Relaxed structures from a DFT study of these cases:
- TiBr4 adsorbed on bare Ru(0001)
- the reaction TiBr4 → TiBr3* + Br* on bare Ru(0001)

They can include metastable forms and reference structures, such as a clean host or a free molecule. Learned potentials proposed many of the starting structures, and made any amorphous part.

A slab (Br4Ru64Ti), relaxed in r2SCAN+rVV10 with the first 32 atoms held:
69
Lattice="10.788 0 0 -5.394 9.3427 0 0 0 25" pbc="T T F"
Ru 0 1.557 6
Ru 2.697 1.557 6
Ru 5.394 1.557 6
Ru 8.091 1.557 6
Ru -1.348 3.893 6
Ru 1.348 3.893 6
Ru 4.045 3.893 6
Ru 6.743 3.893 6
Ru -2.697 6.228 6
Ru 0 6.228 6
Ru 2.697 6.228 6
Ru 5.394 6.228 6
Ru -4.045 8.564 6
Ru -1.348 8.564 6
Ru 1.348 8.564 6
Ru 4.045 8.564 6
Ru 1.348 0.779 8.126
Ru 4.045 0.779 8.126
Ru 6.743 0.779 8.126
Ru 9.44 0.779 8.126
Ru 0 3.114 8.126
Ru 2.697 3.114 8.126
Ru 5.394 3.114 8.126
Ru 8.091 3.114 8.126
Ru -1.348 5.45 8.126
Ru 1.348 5.45 8.126
Ru 4.045 5.45 8.126
Ru 6.743 5.45 8.126
Ru -2.697 7.786 8.126
Ru 0 7.786 8.126
Ru 2.697 7.786 8.126
Ru 5.394 7.786 8.126
Ru 2.694 1.56 10.246
Ru 1.355 3.903 10.214
Ru 6.726 3.898 10.203
Ru -1.354 8.562 10.248
Ru -0.011 1.547 10.261
Ru 5.39 1.561 10.26
Ru 8.102 1.563 10.263
Ru -1.352 3.891 10.28
Ru 4.046 3.893 10.259
Ru -2.696 6.226 10.282
Ru -0.005 6.221 10.261
Ru 2.693 6.233 10.268
Ru 5.39 6.242 10.26
Ru -4.045 8.562 10.26
Ru 1.346 8.571 10.254
Ru 4.048 8.559 10.253
Ru 4.056 0.747 12.291
Ru 1.38 0.757 12.318
Ru 6.714 0.759 12.29
Ru 0.052 3.088 12.34
Ru 2.702 3.13 12.3
Ru 5.393 3.109 12.307
Ru 1.372 5.49 12.298
Ru 4.027 5.481 12.288
Ru 6.715 5.474 12.32
Ru -2.702 7.805 12.295
Ru 0.009 7.809 12.29
Ru 2.689 7.764 12.289
Ru 5.399 7.77 12.295
Ru 9.407 0.742 12.371
Ru 8.03 3.101 12.358
Ru -1.325 5.5 12.367
Ti -1.34 3.148 14.276
Br 1.408 2.373 14.475
Br 6.702 3.885 14.488
Br -0.856 5.541 14.942
Br 9.031 0.748 14.967

A slab (Br4Ru64Ti), relaxed in r2SCAN+rVV10 with the first 32 atoms held:
69
Lattice="10.788 0 0 -5.394 9.3427 0 0 0 25" pbc="T T F"
Ru 0 1.557 6
Ru 2.697 1.557 6
Ru 5.394 1.557 6
Ru 8.091 1.557 6
Ru -1.348 3.893 6
Ru 1.348 3.893 6
Ru 4.045 3.893 6
Ru 6.743 3.893 6
Ru -2.697 6.228 6
Ru 0 6.228 6
Ru 2.697 6.228 6
Ru 5.394 6.228 6
Ru -4.045 8.564 6
Ru -1.348 8.564 6
Ru 1.348 8.564 6
Ru 4.045 8.564 6
Ru 1.348 0.779 8.126
Ru 4.045 0.779 8.126
Ru 6.743 0.779 8.126
Ru 9.44 0.779 8.126
Ru 0 3.114 8.126
Ru 2.697 3.114 8.126
Ru 5.394 3.114 8.126
Ru 8.091 3.114 8.126
Ru -1.348 5.45 8.126
Ru 1.348 5.45 8.126
Ru 4.045 5.45 8.126
Ru 6.743 5.45 8.126
Ru -2.697 7.786 8.126
Ru 0 7.786 8.126
Ru 2.697 7.786 8.126
Ru 5.394 7.786 8.126
Ru -0.013 1.563 10.215
Ru 1.346 3.894 10.246
Ru -2.696 6.214 10.204
Ru 2.7 6.23 10.247
Ru 2.708 1.558 10.262
Ru 5.395 1.566 10.253
Ru 8.086 1.555 10.268
Ru -1.351 3.898 10.259
Ru 4.044 3.899 10.26
Ru 6.731 3.888 10.26
Ru -0.004 6.227 10.259
Ru 5.393 6.236 10.282
Ru -4.045 8.567 10.279
Ru -1.362 8.577 10.262
Ru 1.343 8.565 10.255
Ru 4.053 8.569 10.261
Ru 1.34 0.845 12.341
Ru 6.762 0.788 12.29
Ru 9.39 0.784 12.298
Ru -0.018 3.117 12.298
Ru 5.402 3.132 12.294
Ru 8.071 3.089 12.288
Ru 2.698 3.161 12.321
Ru 4.028 5.444 12.295
Ru 6.733 5.42 12.319
Ru -1.346 5.457 12.308
Ru 1.367 5.482 12.29
Ru 0.028 7.778 12.287
Ru 2.669 7.788 12.29
Ru 4.089 0.776 12.371
Ru -2.656 7.746 12.357
Ru 5.335 7.788 12.367
Ti -3.407 8.945 14.275
Br 1.283 2.377 14.473
Br -2.673 6.207 14.488
Br 5.066 8.169 14.943
Br 4.267 0.453 14.97

A slab (Br4Ru64Ti), relaxed in r2SCAN+rVV10 with the first 32 atoms held:
69
Lattice="10.788 0 0 -5.394 9.3427 0 0 0 25" pbc="T T F"
Ru 0 1.557 6
Ru 2.697 1.557 6
Ru 5.394 1.557 6
Ru 8.091 1.557 6
Ru -1.348 3.893 6
Ru 1.348 3.893 6
Ru 4.045 3.893 6
Ru 6.743 3.893 6
Ru -2.697 6.228 6
Ru 0 6.228 6
Ru 2.697 6.228 6
Ru 5.394 6.228 6
Ru -4.045 8.564 6
Ru -1.348 8.564 6
Ru 1.348 8.564 6
Ru 4.045 8.564 6
Ru 1.348 0.779 8.126
Ru 4.045 0.779 8.126
Ru 6.743 0.779 8.126
Ru 9.44 0.779 8.126
Ru 0 3.114 8.126
Ru 2.697 3.114 8.126
Ru 5.394 3.114 8.126
Ru 8.091 3.114 8.126
Ru -1.348 5.45 8.126
Ru 1.348 5.45 8.126
Ru 4.045 5.45 8.126
Ru 6.743 5.45 8.126
Ru -2.697 7.786 8.126
Ru 0 7.786 8.126
Ru 2.697 7.786 8.126
Ru 5.394 7.786 8.126
Ru 2.702 1.563 10.244
Ru 8.08 1.563 10.211
Ru -1.354 3.895 10.25
Ru -2.701 6.226 10.249
Ru 0.001 6.232 10.244
Ru 5.39 6.22 10.211
Ru 0.009 1.553 10.261
Ru 5.388 1.556 10.264
Ru 1.345 3.895 10.263
Ru 4.039 3.893 10.264
Ru 6.732 3.89 10.255
Ru 2.699 6.243 10.273
Ru -4.048 8.579 10.26
Ru -1.349 8.565 10.263
Ru 1.358 8.563 10.273
Ru 4.045 8.567 10.291
Ru 4.075 0.79 12.295
Ru 6.699 0.784 12.292
Ru 2.718 3.14 12.293
Ru 5.371 3.104 12.294
Ru 8.07 3.109 12.293
Ru -0.01 3.163 12.312
Ru 1.339 5.447 12.294
Ru 4.025 5.414 12.292
Ru 6.723 5.439 12.294
Ru -1.31 5.476 12.287
Ru -2.665 7.759 12.309
Ru -0.01 7.785 12.294
Ru 1.394 0.809 12.37
Ru 9.427 0.833 12.356
Ru 2.67 7.774 12.386
Ru 5.432 7.754 12.354
Ti 4.849 9.033 14.292
Br 9.239 2.358 14.496
Br 6.668 6.83 14.492
Br 1.599 0.927 14.945
Br 2.778 7.829 15.026

A slab (Br4Ru64Ti), relaxed in r2SCAN+rVV10 with the first 32 atoms held:
69
Lattice="10.788 0 0 -5.394 9.3427 0 0 0 25" pbc="T T F"
Ru 0 1.557 6
Ru 2.697 1.557 6
Ru 5.394 1.557 6
Ru 8.091 1.557 6
Ru -1.348 3.893 6
Ru 1.348 3.893 6
Ru 4.045 3.893 6
Ru 6.743 3.893 6
Ru -2.697 6.228 6
Ru 0 6.228 6
Ru 2.697 6.228 6
Ru 5.394 6.228 6
Ru -4.045 8.564 6
Ru -1.348 8.564 6
Ru 1.348 8.564 6
Ru 4.045 8.564 6
Ru 1.348 0.779 8.126
Ru 4.045 0.779 8.126
Ru 6.743 0.779 8.126
Ru 9.44 0.779 8.126
Ru 0 3.114 8.126
Ru 2.697 3.114 8.126
Ru 5.394 3.114 8.126
Ru 8.091 3.114 8.126
Ru -1.348 5.45 8.126
Ru 1.348 5.45 8.126
Ru 4.045 5.45 8.126
Ru 6.743 5.45 8.126
Ru -2.697 7.786 8.126
Ru 0 7.786 8.126
Ru 2.697 7.786 8.126
Ru 5.394 7.786 8.126
Ru 5.395 1.543 10.203
Ru 0.003 1.559 10.248
Ru 2.683 6.234 10.214
Ru 4.043 8.565 10.246
Ru 2.696 1.565 10.283
Ru 8.087 1.556 10.26
Ru -1.354 3.894 10.255
Ru 1.355 3.897 10.261
Ru 4.046 3.896 10.279
Ru 6.729 3.906 10.262
Ru -2.696 6.237 10.253
Ru -0.005 6.227 10.268
Ru 5.405 6.23 10.261
Ru -4.047 8.57 10.26
Ru -1.361 8.56 10.261
Ru 1.346 8.57 10.26
Ru 4.036 0.749 12.319
Ru 1.331 0.772 12.296
Ru 6.743 0.786 12.308
Ru 9.458 0.811 12.291
Ru -0.028 3.116 12.29
Ru 8.119 3.107 12.287
Ru -1.329 5.46 12.29
Ru 1.299 5.456 12.297
Ru 4.038 5.516 12.341
Ru -2.689 7.804 12.294
Ru -0.02 7.76 12.288
Ru 2.679 7.789 12.299
Ru 5.395 7.833 12.321
Ru 2.638 3.116 12.367
Ru 5.434 3.075 12.356
Ru 6.785 5.447 12.371
Ti 4.68 4.279 14.275
Br 5.411 1.532 14.485
Br 3.981 7.046 14.477
Br 2.368 3.498 14.943
Br 6.967 5.118 14.968

A slab (Br4Ru64Ti), relaxed in r2SCAN+rVV10 with the first 32 atoms held:
69
Lattice="10.788 0 0 -5.394 9.3427 0 0 0 25" pbc="T T F"
Ru 0 1.557 6
Ru 2.697 1.557 6
Ru 5.394 1.557 6
Ru 8.091 1.557 6
Ru -1.348 3.893 6
Ru 1.348 3.893 6
Ru 4.045 3.893 6
Ru 6.743 3.893 6
Ru -2.697 6.228 6
Ru 0 6.228 6
Ru 2.697 6.228 6
Ru 5.394 6.228 6
Ru -4.045 8.564 6
Ru -1.348 8.564 6
Ru 1.348 8.564 6
Ru 4.045 8.564 6
Ru 1.348 0.779 8.126
Ru 4.045 0.779 8.126
Ru 6.743 0.779 8.126
Ru 9.44 0.779 8.126
Ru 0 3.114 8.126
Ru 2.697 3.114 8.126
Ru 5.394 3.114 8.126
Ru 8.091 3.114 8.126
Ru -1.348 5.45 8.126
Ru 1.348 5.45 8.126
Ru 4.045 5.45 8.126
Ru 6.743 5.45 8.126
Ru -2.697 7.786 8.126
Ru 0 7.786 8.126
Ru 2.697 7.786 8.126
Ru 5.394 7.786 8.126
Ru 5.388 6.214 10.222
Ru -4.036 8.577 10.222
Ru 4.037 8.569 10.212
Ru -0.001 1.556 10.269
Ru 2.696 1.563 10.264
Ru 5.388 1.561 10.279
Ru 8.09 1.568 10.256
Ru -1.348 3.891 10.257
Ru 1.347 3.893 10.252
Ru 4.04 3.891 10.264
Ru 6.739 3.889 10.256
Ru -2.707 6.234 10.254
Ru 0.002 6.229 10.257
Ru 2.697 6.23 10.269
Ru -1.347 8.569 10.256
Ru 1.338 8.56 10.256
Ru 4.056 0.797 12.302
Ru 6.708 0.799 12.302
Ru 9.416 0.806 12.316
Ru -0.006 3.14 12.301
Ru 2.694 3.117 12.295
Ru 5.384 3.096 12.301
Ru 8.089 3.121 12.288
Ru -1.325 5.437 12.292
Ru 1.323 5.442 12.3
Ru 6.773 5.445 12.329
Ru -2.677 7.761 12.328
Ru -0.006 7.784 12.288
Ru 2.662 7.792 12.316
Ru 5.396 7.785 12.278
Ru 1.35 0.798 12.355
Ru 4.029 5.439 12.355
Ti 5.244 7.866 14.448
Br -3.256 6.548 14.634
Br 2.954 9.196 14.584
Br 1.153 0.675 14.959
Br 4.032 5.664 14.961

A slab (Br4Ru64Ti), relaxed in r2SCAN+rVV10 with the first 32 atoms held:
69
Lattice="10.788 0 0 -5.394 9.3427 0 0 0 25" pbc="T T F"
Ru 0 1.557 6
Ru 2.697 1.557 6
Ru 5.394 1.557 6
Ru 8.091 1.557 6
Ru -1.348 3.893 6
Ru 1.348 3.893 6
Ru 4.045 3.893 6
Ru 6.743 3.893 6
Ru -2.697 6.228 6
Ru 0 6.228 6
Ru 2.697 6.228 6
Ru 5.394 6.228 6
Ru -4.045 8.564 6
Ru -1.348 8.564 6
Ru 1.348 8.564 6
Ru 4.045 8.564 6
Ru 1.348 0.779 8.126
Ru 4.045 0.779 8.126
Ru 6.743 0.779 8.126
Ru 9.44 0.779 8.126
Ru 0 3.114 8.126
Ru 2.697 3.114 8.126
Ru 5.394 3.114 8.126
Ru 8.091 3.114 8.126
Ru -1.348 5.45 8.126
Ru 1.348 5.45 8.126
Ru 4.045 5.45 8.126
Ru 6.743 5.45 8.126
Ru -2.697 7.786 8.126
Ru 0 7.786 8.126
Ru 2.697 7.786 8.126
Ru 5.394 7.786 8.126
Ru 4.055 3.905 10.202
Ru -4.046 8.554 10.216
Ru 1.344 8.571 10.247
Ru 4.043 8.564 10.246
Ru -0.007 1.571 10.261
Ru 2.69 1.561 10.279
Ru 5.386 1.557 10.282
Ru 8.083 1.557 10.261
Ru -1.359 3.893 10.252
Ru 1.342 3.879 10.262
Ru 6.751 3.889 10.261
Ru -2.696 6.229 10.268
Ru 0.001 6.227 10.254
Ru 2.697 6.23 10.26
Ru 5.389 6.228 10.258
Ru -1.359 8.572 10.26
Ru 1.29 0.746 12.341
Ru 6.755 0.772 12.296
Ru 9.396 0.762 12.319
Ru 5.42 3.127 12.319
Ru 8.068 3.117 12.295
Ru -1.369 5.469 12.29
Ru 1.337 5.484 12.288
Ru 4.037 5.453 12.307
Ru 6.771 5.45 12.287
Ru -2.68 7.745 12.298
Ru 0.007 7.765 12.29
Ru 2.656 7.792 12.292
Ru 5.397 7.773 12.299
Ru 4.069 0.734 12.366
Ru -0.024 3.158 12.371
Ru 2.708 3.175 12.356
Ti 2.051 1.926 14.274
Br 4.05 3.928 14.489
Br 5.393 9.268 14.473
Br 3.876 0.303 14.942
Br 0.17 3.472 14.97
